Relaxed crystal structures

LiCuAl2 (Cmmm), relaxed in r2SCAN:
{"group": "Cmmm", "cell": {"a": 5.03, "b": 8.463, "c": 14.303}, "sites": [["Li", "8n", 0, 0.3248, 0.18], ["Li", "2d", 0, 0, 0.5], ["Cu", "2b", 0.5, 0, 0], ["Cu", "8m", 0.25, 0.25, 0.3498], ["Al", "4e", 0.25, 0.25, 0], ["Al", "4k", 0, 0, 0.095], ["Al", "4k", 0, 0, 0.2808], ["Al", "4l", 0, 0.5, 0.3477], ["Al", "4j", 0, 0.3224, 0.5]]}

LiCuAl2 (P-3m1), relaxed in r2SCAN:
{"group": "P-3m1", "cell": {"a": 4.151, "c": 7.698}, "sites": [["Al", "2d", "1/3", "2/3", 0.1041], ["Cu", "2d", "2/3", "1/3", 0.2188], ["Al", "2c", 0, 0, 0.3055], ["Li", "2d", "1/3", "2/3", 0.448]]}
